Relaxed structures: Fm-3m Pt(100) on P-3m1 Sm2O2S(01-11)

8 cells of Pt(100) on 2 of Sm2O2S(01-11), with [001] along [2-1-10]; the film is strained by −1.1% and −4.5% in the plane and +4.2% along its normal. The learned potential PET-MAD placed the film on the substrate, for up to three pairs of terminations. DFT then relaxed up to 6 Å on each side of the interface, with the rest of the substrate held and the rest of the film rigid, and the same atoms of each slab alone.

The interface (O24Pt48S12Sm24), relaxed in r2SCAN+rVV10:
108
Lattice="3.8919 0 0 0 15.0358 0 0 0 43.2" pbc="T T F"
O 0 3.267 7.588
O 1.946 10.785 7.588
Sm 1.944 2.297 8.129
S 1.947 7.441 8.13
Sm 3.89 9.815 8.129
S 0.002 14.959 8.13
Sm 3.891 5.283 8.52
Sm 1.945 12.801 8.52
O 1.946 4.319 9.195
O 0 11.837 9.195
O 1.948 1.729 10.287
O 0.002 9.246 10.287
Sm 0 0.71 10.936
Sm 1.946 8.228 10.936
S 3.89 6.01 11.168
S 1.944 13.528 11.168
Sm 1.947 3.784 11.335
Sm 0.002 11.302 11.335
O 0.002 2.792 11.99
O 1.948 10.31 11.99
O 0 0.251 13.14
O 1.946 7.769 13.14
Sm 0 6.726 13.874
Sm 1.946 14.244 13.874
S 1.946 4.533 14.031
S 0 12.051 14.031
Sm 0 2.341 14.189
Sm 1.946 9.858 14.189
O 1.946 1.298 14.922
O 0 8.816 14.922
O 0 6.258 16.153
O 1.946 13.775 16.153
Sm 1.946 5.215 16.887
Sm 0 12.733 16.887
S 0 3.022 17.044
S 1.946 10.54 17.044
Sm 1.946 0.83 17.201
Sm 0 8.347 17.201
O 1.946 7.305 17.935
O 0 14.823 17.935
O 0 12.292 19.144
O 1.946 4.763 19.174
Sm 1.946 11.252 19.848
Sm 0 3.713 19.939
S 0 9.031 20.002
S 1.946 1.519 20.115
Sm 1.946 6.859 20.188
Sm 0 14.372 20.213
O 0 5.861 20.934
O 1.946 13.352 20.902
O 1.946 10.744 22.03
O 0 3.242 22.173
Sm 0 9.695 22.788
Sm 1.946 2.272 23.04
Sm 0 5.41 23.207
S 1.946 7.666 23.202
Sm 1.946 12.781 23.177
S 0 15.016 23.238
O 1.946 4.455 23.714
O 0 11.724 23.73
Pt 1.947 8.802 25.318
Pt 0.001 14.551 25.542
Pt 0.001 10.77 25.621
Pt 1.947 5.082 25.717
Pt 0.001 6.981 25.83
Pt 1.947 1.375 25.855
Pt 0.001 3.175 25.866
Pt 1.947 12.669 26.031
Pt 0.001 8.936 27.642
Pt 1.947 7.027 27.729
Pt 0.001 1.313 27.848
Pt 0.001 5.117 27.819
Pt 1.947 10.669 27.754
Pt 1.947 3.243 27.87
Pt 0.001 12.641 27.852
Pt 1.947 14.546 27.853
Pt 0.001 7.031 29.762
Pt 1.946 8.865 29.806
Pt 0.001 10.715 29.826
Pt 1.946 12.603 29.827
Pt 1.946 1.357 29.863
Pt 0.001 3.259 29.859
Pt 1.946 5.157 29.857
Pt 0 14.504 29.887
Pt 3.891 1.357 31.883
Pt 1.945 3.237 31.883
Pt 3.891 5.116 31.883
Pt 1.945 6.996 31.883
Pt 3.891 8.875 31.883
Pt 1.945 10.755 31.883
Pt 3.891 12.634 31.883
Pt 1.945 14.514 31.883
Pt 1.942 1.357 33.926
Pt 3.888 3.236 33.926
Pt 1.942 5.116 33.926
Pt 3.888 6.995 33.926
Pt 1.942 8.875 33.926
Pt 3.888 10.754 33.926
Pt 1.942 12.634 33.926
Pt 3.888 14.513 33.926
Pt 3.886 1.357 35.921
Pt 1.94 3.237 35.921
Pt 3.886 5.116 35.921
Pt 1.94 6.996 35.921
Pt 3.886 8.875 35.921
Pt 1.94 10.755 35.921
Pt 3.886 12.634 35.921
Pt 1.94 14.514 35.921

The strained slab of Fm-3m Pt(100) alone (Pt48), relaxed in r2SCAN+rVV10:
48
Lattice="3.8919 0 0 0 15.0358 0 0 0 24" pbc="T T F"
Pt 1.948 1.417 6.938
Pt 0.002 3.297 6.938
Pt 1.948 5.176 6.938
Pt 0.002 7.056 6.938
Pt 1.948 8.935 6.938
Pt 0.002 10.815 6.938
Pt 1.948 12.694 6.938
Pt 0.002 14.574 6.938
Pt 0.003 1.417 8.936
Pt 1.949 3.297 8.936
Pt 0.003 5.176 8.936
Pt 1.949 7.056 8.936
Pt 0.003 8.935 8.936
Pt 1.949 10.814 8.936
Pt 0.003 12.694 8.936
Pt 1.949 14.573 8.936
Pt 1.952 1.417 10.967
Pt 0.006 3.296 10.967
Pt 1.952 5.176 10.967
Pt 0.006 7.056 10.966
Pt 1.952 8.935 10.967
Pt 0.006 10.814 10.967
Pt 1.952 12.694 10.967
Pt 0.006 14.573 10.967
Pt 0.007 1.417 13.016
Pt 1.953 3.296 13.016
Pt 0.007 5.176 13.016
Pt 1.953 7.055 13.016
Pt 0.007 8.935 13.016
Pt 1.953 10.814 13.016
Pt 0.007 12.694 13.016
Pt 1.953 14.573 13.016
Pt 1.95 1.417 15.058
Pt 0.004 3.296 15.058
Pt 1.95 5.176 15.058
Pt 0.004 7.055 15.058
Pt 1.95 8.935 15.058
Pt 0.004 10.814 15.058
Pt 1.95 12.694 15.058
Pt 0.004 14.573 15.058
Pt 0.002 1.417 17.053
Pt 1.948 3.296 17.053
Pt 0.002 5.176 17.053
Pt 1.948 7.055 17.053
Pt 0.002 8.935 17.053
Pt 1.948 10.814 17.053
Pt 0.002 12.694 17.053
Pt 1.948 14.573 17.053
